Relaxed surfaces of C3Ti4Se (R-3m)

Miller indices refer to the conventional cell with roughly a = 3.1 Å, c = 32.8 Å. A slab's termination, or an adsorbate's site, needn't be the most stable one. Unless it was free, the lattice is the bulk crystal's, which may come from another functional.

A (01-18) slab (15 C, 5 Se and 20 Ti atoms), relaxed in r2SCAN:
40
Lattice="3.1786 0 0 0 13.086 0 0 0 24.4482" pbc="T T F"
Se 1.589 5.096 7.162
C 1.589 1.485 7.531
Ti 0 2.768 7.467
C 1.589 8.434 7.84
C 1.589 11.465 7.775
Ti 0 12.912 7.837
Ti 0 7.098 7.909
Ti 0 9.999 7.975
Ti 1.589 1.35 9.694
Se 0 3.481 9.819
C 0 13.049 9.923
C 0 6.876 9.977
C 0 9.965 10.028
Ti 1.589 11.485 9.998
Ti 1.589 5.549 10.139
Ti 1.589 8.502 10.081
Ti 0 12.906 12
Se 1.589 1.91 12.224
C 1.589 5.358 12.227
C 1.589 8.453 12.224
Ti 0 9.947 12.188
C 1.589 11.548 12.222
Ti 0 6.96 12.26
Ti 0 4.001 12.448
Ti 1.589 11.357 14.309
C 0 6.941 14.42
Ti 1.589 8.405 14.367
C 0 3.858 14.525
Ti 1.589 5.422 14.451
C 0 10.031 14.471
Se 0 0.34 14.629
Ti 1.589 2.47 14.754
Ti 0 6.908 16.473
Ti 0 9.809 16.539
Ti 0 3.994 16.611
C 1.589 8.473 16.608
C 1.589 5.441 16.673
C 1.589 2.336 16.917
Ti 0 1.053 16.981
Se 1.589 11.811 17.286

A (0001) slab (6 C, 2 Se and 8 Ti atoms), relaxed in r2SCAN:
16
Lattice="3.1786 0 0 0 5.5056 0 0 0 25.5332" pbc="T T F"
Se 0 5.412 7.412
Ti 1.589 0.861 9.205
Ti 0 3.723 9.281
C 0 1.839 10.229
C 1.589 4.587 10.267
Ti 0 0.014 11.607
Ti 1.589 2.73 11.582
C 1.589 0.918 12.767
C 0 3.67 12.767
Ti 0 1.821 13.926
Ti 1.589 4.61 13.951
C 1.589 2.753 15.266
C 0 5.502 15.305
Ti 1.589 0.974 16.328
Ti 0 3.618 16.252
Se 0 1.929 18.121

A (0 1 -1 11) slab (36 C, 12 Se and 48 Ti atoms), relaxed in r2SCAN:
96
Lattice="6.3573 0 0 1.5893 14.8066 0 0 0 26.7843" pbc="T T F"
Se 6.356 12.428 6.854
C 1.588 0.468 8.048
Ti 1.522 14.03 7.984
Ti 4.834 14.03 7.983
C 4.768 0.532 8.167
Ti 3.173 2.018 8.49
Ti 6.362 2.018 8.489
C 1.589 3.467 8.507
C 4.767 3.47 8.498
C 1.587 6.542 8.709
C 4.77 6.543 8.708
Ti 3.18 4.878 8.772
Ti 6.355 4.877 8.774
Ti 3.178 7.805 8.842
Ti 6.357 7.81 8.83
Se 1.613 10.128 8.981
Se 4.746 10.127 8.984
Ti 6.357 12.028 9.815
Ti 3.179 12.003 9.916
C 1.587 13.392 9.964
C 4.77 13.392 9.963
Ti 1.589 0.161 10.324
Ti 4.767 0.183 10.348
C 3.172 1.633 10.508
C 6.363 1.634 10.509
Ti 1.588 3.128 10.704
Ti 4.768 3.138 10.708
Ti 1.591 6.089 10.827
Ti 4.766 6.093 10.828
C 3.179 4.689 10.857
C 6.356 4.69 10.86
Se 3.178 8.159 11.268
Se 6.358 8.175 11.257
Ti 1.576 10.174 11.845
Ti 4.782 10.175 11.842
C 3.179 11.531 11.882
C 6.357 11.529 11.88
Ti 1.579 13.122 12.221
Ti 4.778 13.125 12.228
C 3.179 14.583 12.429
C 6.357 14.584 12.437
Ti 3.177 1.278 12.63
Ti 6.358 1.271 12.635
C 1.592 2.847 12.896
C 4.764 2.845 12.894
Ti 3.178 4.22 12.885
Ti 6.357 4.219 12.896
Se 1.589 6.259 13.391
Se 4.769 6.26 13.393
Ti 3.179 8.299 13.9
Ti 6.358 8.299 13.888
C 1.593 9.674 13.891
C 4.765 9.672 13.888
Ti 6.356 11.248 14.149
Ti 3.18 11.24 14.154
C 1.59 12.741 14.347
C 4.768 12.742 14.356
Ti 3.169 14.2 14.557
Ti 6.367 14.203 14.563
C 3.178 0.988 14.902
C 6.358 0.99 14.904
Ti 1.575 2.343 14.942
Ti 4.781 2.345 14.94
Se 6.356 4.343 15.527
Se 3.179 4.36 15.516
C 3.179 7.83 15.927
C 6.358 7.829 15.924
Ti 1.591 6.426 15.956
Ti 4.767 6.43 15.957
Ti 1.589 9.381 16.077
Ti 4.769 9.39 16.08
C 3.185 10.886 16.277
C 6.351 10.885 16.275
Ti 1.59 12.336 16.436
Ti 4.768 12.357 16.46
C 3.177 13.933 16.821
C 6.359 13.933 16.82
Ti 3.178 0.515 16.868
Ti 6.358 0.491 16.969
Se 1.611 2.392 17.8
Se 4.745 2.39 17.803
Ti 3.179 4.714 17.943
Ti 6.357 4.709 17.955
Ti 3.177 7.64 18.013
Ti 6.36 7.642 18.01
C 1.588 5.976 18.077
C 4.771 5.977 18.076
C 1.59 9.049 18.287
C 4.768 9.052 18.277
Ti 3.184 10.501 18.294
Ti 6.353 10.501 18.295
C 1.589 11.987 18.617
C 4.769 12.051 18.736
Ti 3.113 13.295 18.801
Ti 6.424 13.295 18.801
Se 6.358 0.091 19.93

A (01-12) slab (12 C, 4 Se and 16 Ti atoms), relaxed in r2SCAN:
32
Lattice="3.1786 0 0 0 10.9875 0 0 0 27.1019" pbc="T T F"
Ti 0 2.929 7.42
C 1.589 1.897 8.033
Se 0 4.808 8.91
Ti 0 0.655 9.066
C 1.589 10.356 9.615
Ti 1.589 2.973 9.962
Ti 0 9.146 10.412
C 0 1.782 10.834
C 1.589 7.709 10.96
Ti 1.589 0.402 11.575
Ti 0 6.58 11.59
Se 1.589 4.548 12.027
C 0 10.04 12.253
Ti 0 2.599 12.733
Ti 1.589 8.717 12.949
C 1.589 1.447 13.514
C 0 7.242 13.588
Ti 0 10.959 14.153
Ti 1.589 6.09 14.369
C 1.589 9.636 14.849
Se 0 4.14 15.075
Ti 1.589 2.109 15.512
Ti 0 8.286 15.526
C 0 0.979 16.142
C 1.589 6.907 16.268
Ti 1.589 10.53 16.69
Ti 0 5.716 17.14
C 0 9.321 17.487
Ti 1.589 8.033 18.036
Se 1.589 3.881 18.192
C 0 6.792 19.069
Ti 1.589 5.76 19.682
